Relaxed surfaces of Cu2O (Pn-3m)

Miller indices refer to the conventional cell with roughly a = 4.2 Å. A slab's termination, or an adsorbate's site, needn't be the most stable one. Unless it was free, the lattice is the bulk crystal's, which may come from another functional.

A (111) slab with NH3 added as an adsorbate (Cu12H3NO6), relaxed in r2SCAN with the first 6 atoms held:
22
Lattice="6.0043 0 0 3.0022 5.1999 0 0 0 20.2681" pbc="T T F"
O 8.577 4.937 5.854
Cu 1.083 0.481 6.542
Cu 2.575 3.245 6.491
Cu 4.186 0.679 6.555
Cu 4.919 3.139 6.744
O 2.583 1.479 7.053
O 6.023 3.345 8.269
Cu 2.815 1.544 8.905
Cu 5.975 1.631 8.947
Cu 7.489 4.234 8.926
Cu 4.551 4.214 9.021
O 3 5.085 9.552
O 2.956 1.594 10.758
Cu 4.518 2.491 11.247
Cu 7.386 2.467 11.247
Cu 5.937 4.992 11.24
Cu 8.87 5.013 11.376
O 5.958 3.327 12.023
N 8.642 4.84 13.27
H 7.742 4.378 13.412
H 5.631 0.546 13.73
H 3.376 4.269 13.669

A (111) slab with NH3 added as an adsorbate (Cu12H3NO6), relaxed in r2SCAN with the first 6 atoms held:
22
Lattice="6.0043 0 0 3.0022 5.1999 0 0 0 20.2681" pbc="T T F"
O 8.577 4.937 5.854
Cu 1.083 0.481 6.542
Cu 2.575 3.245 6.491
Cu 4.186 0.679 6.555
Cu 4.919 3.139 6.744
O 2.583 1.479 7.053
O 5.968 3.306 8.301
Cu 2.757 1.52 8.912
Cu 5.91 1.588 8.971
Cu 4.485 4.171 9.039
Cu 7.437 4.193 8.951
O 2.941 5.046 9.589
O 2.852 1.543 10.768
Cu 5.815 4.943 11.248
Cu 4.408 2.444 11.268
Cu 7.275 2.4 11.257
Cu 8.715 4.937 11.409
O 5.857 3.278 12.036
H 7.488 4.234 13.321
N 8.372 4.746 13.283
H 5.259 0.442 13.746
H 3.087 4.209 13.754

A (111) slab with NH3 added as an adsorbate (Cu12H3NO6), relaxed in r2SCAN with the first 6 atoms held:
22
Lattice="6.0043 0 0 3.0022 5.1999 0 0 0 20.2681" pbc="T T F"
O 8.577 4.937 5.854
Cu 1.083 0.481 6.542
Cu 2.575 3.245 6.491
Cu 4.186 0.679 6.555
Cu 4.919 3.139 6.744
O 2.583 1.479 7.053
O 6.024 3.355 8.268
Cu 2.828 1.569 8.906
Cu 5.978 1.64 8.941
Cu 7.49 4.24 8.921
Cu 4.56 4.234 9.021
O 2.999 5.093 9.54
O 2.997 1.649 10.759
Cu 4.554 2.553 11.245
Cu 7.452 2.553 11.274
Cu 6.005 5.048 11.26
Cu 2.97 5.13 11.369
O 5.997 3.379 12.031
N 8.982 5.185 13.278
H 5.983 0.956 13.581
H 3.808 4.719 13.633
H 8.154 4.72 13.639
